Relaxed structures: TiMo8

Films of TiMo8 with (010) faces were cut to different thicknesses. Each has the bulk's composition, and bare surfaces. Indices refer to the conventional cell of the ordered crystal (C2/m). On the cubic axes of the simpler crystal in which Ti and Mo aren't told apart, (010) is of the type {110}. The in-plane lattice was held at the bulk's, and all atoms relaxed.

TiMo8 (C2/m), relaxed in PBEsol:
{"group": "C2/m", "cell": {"a": 12.886, "b": 4.42, "c": 5.192, "beta": 111.48}, "sites": [["Mo", "4i", 0.056, 0.5, 0.7764], ["Mo", "4i", 0.111, 0, 0.5596], ["Mo", "4i", 0.1657, 0.5, 0.3297], ["Mo", "4i", 0.2225, 0, 0.1121], ["Ti", "2a", 0, 0, 0]]}

The (010) surface of TiMo8 (C2/m), 4.4 Å film, relaxed in r2SCAN:
18
Lattice="12.0786 -0.0028 0 -0.2074 5.2262 0 0 0 15.2101" pbc="T T F"
Ti 5.936 2.612 6.418
Mo 7.365 0.251 6.587
Mo 0.606 1.458 6.62
Mo 3.236 1.998 6.593
Mo 8.635 3.226 6.593
Mo 11.265 3.765 6.62
Mo 4.507 4.973 6.587
Mo 10.088 0.841 6.662
Mo 1.783 4.383 6.662
Mo 7.926 1.768 8.548
Mo 3.945 3.455 8.548
Mo 2.699 0.614 8.617
Mo 5.329 1.154 8.59
Mo 10.65 2.358 8.623
Mo 1.222 2.865 8.623
Mo 6.542 4.07 8.59
Mo 9.172 4.609 8.617
Ti 0 0 8.792

The (010) surface of TiMo8 (C2/m), 4.4 Å film, relaxed in PBEsol:
18
Lattice="12.0005 0.0001 0 -0.2048 5.1876 0 0 0 15.2101" pbc="T T F"
Ti 5.898 2.594 6.438
Mo 7.319 0.255 6.59
Mo 0.603 1.445 6.631
Mo 3.218 1.987 6.599
Mo 8.578 3.201 6.599
Mo 11.193 3.743 6.631
Mo 4.476 4.933 6.59
Mo 10.015 0.842 6.658
Mo 1.78 4.346 6.658
Mo 2.68 0.607 8.611
Mo 5.295 1.149 8.579
Mo 7.883 1.752 8.552
Mo 10.579 2.339 8.62
Mo 1.217 2.849 8.62
Mo 3.913 3.436 8.552
Mo 6.501 4.039 8.579
Mo 9.116 4.581 8.611
Ti 0 0 8.772

The (010) surface of TiMo8 (C2/m), 6.6 Å film, relaxed in r2SCAN:
27
Lattice="12.0786 -0.0028 0 -0.2074 5.2262 0 0 0 17.4201" pbc="T T F"
Mo 0.587 1.466 6.533
Ti 5.936 2.612 6.458
Mo 11.284 3.757 6.533
Mo 7.368 0.215 6.588
Mo 10.052 0.852 6.572
Mo 3.227 2.059 6.563
Mo 8.644 3.164 6.563
Mo 1.82 4.371 6.572
Mo 4.503 5.008 6.588
Ti 0 0 8.71
Mo 2.642 0.602 8.71
Mo 5.303 1.159 8.71
Mo 7.974 1.755 8.71
Mo 10.659 2.32 8.71
Mo 1.212 2.903 8.71
Mo 3.897 3.468 8.71
Mo 6.568 4.065 8.71
Mo 9.229 4.621 8.71
Mo 7.368 0.215 10.832
Mo 10.052 0.852 10.848
Mo 1.82 4.371 10.848
Mo 4.503 5.008 10.832
Mo 0.587 1.466 10.887
Mo 3.227 2.059 10.858
Mo 8.644 3.164 10.858
Mo 11.284 3.757 10.887
Ti 5.936 2.612 10.962

The (010) surface of TiMo8 (C2/m), 6.6 Å film, relaxed in PBEsol:
27
Lattice="12.0005 0.0001 0 -0.2048 5.1876 0 0 0 17.4201" pbc="T T F"
Mo 0.582 1.454 6.547
Ti 5.898 2.594 6.474
Mo 11.213 3.734 6.547
Mo 7.325 0.219 6.605
Mo 9.985 0.849 6.579
Mo 3.205 2.04 6.579
Mo 8.591 3.148 6.579
Mo 1.81 4.339 6.579
Mo 4.47 4.969 6.605
Ti 0 0 8.71
Mo 2.623 0.598 8.71
Mo 5.273 1.159 8.71
Mo 7.924 1.739 8.71
Mo 10.591 2.302 8.71
Mo 1.205 2.886 8.71
Mo 3.872 3.449 8.71
Mo 6.523 4.029 8.71
Mo 9.173 4.59 8.71
Mo 7.325 0.219 10.815
Mo 9.985 0.849 10.841
Mo 3.205 2.04 10.841
Mo 8.591 3.148 10.841
Mo 1.81 4.339 10.841
Mo 4.47 4.969 10.815
Mo 0.582 1.454 10.873
Ti 5.898 2.594 10.946
Mo 11.213 3.734 10.873

The (010) surface of TiMo8 (C2/m), 8.8 Å film, relaxed in r2SCAN:
36
Lattice="12.0786 -0.0028 0 -0.2074 5.2262 0 0 0 19.6302" pbc="T T F"
Ti 5.936 2.612 6.46
Mo 7.376 0.237 6.562
Mo 10.055 0.851 6.583
Mo 0.6 1.469 6.565
Mo 3.224 2.051 6.561
Mo 8.647 3.173 6.561
Mo 11.271 3.754 6.565
Mo 1.816 4.372 6.583
Mo 4.495 4.987 6.562
Ti 0 0 8.723
Mo 2.654 0.585 8.695
Mo 5.311 1.153 8.672
Mo 7.971 1.754 8.676
Mo 10.652 2.34 8.72
Mo 1.22 2.883 8.72
Mo 3.9 3.47 8.676
Mo 6.56 4.07 8.672
Mo 9.217 4.638 8.695
Mo 7.363 0.269 10.91
Mo 3.282 2.026 10.935
Ti 5.936 2.612 10.908
Mo 8.589 3.197 10.935
Mo 4.509 4.955 10.91
Mo 10.043 0.855 10.954
Mo 0.625 1.458 10.959
Mo 11.246 3.765 10.959
Mo 1.828 4.368 10.954
Mo 7.959 1.758 13.047
Mo 3.912 3.465 13.047
Mo 2.711 0.561 13.069
Mo 5.335 1.142 13.066
Mo 10.638 2.372 13.068
Mo 1.233 2.851 13.068
Mo 6.536 4.081 13.066
Mo 9.16 4.662 13.069
Ti 0 0 13.171

The (010) surface of TiMo8 (C2/m), 8.8 Å film, relaxed in PBEsol:
36
Lattice="12.0005 0.0001 0 -0.2048 5.1876 0 0 0 19.6302" pbc="T T F"
Ti 5.898 2.594 6.483
Mo 7.33 0.243 6.585
Mo 9.99 0.851 6.599
Mo 0.596 1.456 6.586
Mo 3.206 2.03 6.586
Mo 8.589 3.157 6.586
Mo 11.199 3.731 6.586
Mo 1.806 4.337 6.599
Mo 4.465 4.945 6.585
Ti 0 0 8.731
Mo 2.636 0.581 8.705
Mo 5.28 1.15 8.681
Mo 7.921 1.74 8.686
Mo 10.584 2.321 8.73
Mo 1.212 2.867 8.73
Mo 3.874 3.447 8.686
Mo 6.516 4.038 8.681
Mo 9.159 4.607 8.705
Mo 7.314 0.273 10.901
Mo 9.977 0.854 10.944
Mo 0.618 1.444 10.949
Mo 3.262 2.013 10.925
Ti 5.898 2.594 10.899
Mo 8.534 3.175 10.925
Mo 11.177 3.743 10.949
Mo 1.819 4.334 10.944
Mo 4.481 4.915 10.901
Mo 2.691 0.563 13.045
Mo 5.302 1.137 13.044
Mo 7.908 1.743 13.031
Mo 10.568 2.351 13.046
Mo 1.228 2.836 13.046
Mo 3.887 3.444 13.031
Mo 6.494 4.05 13.044
Mo 9.104 4.624 13.045
Ti 0 0 13.147
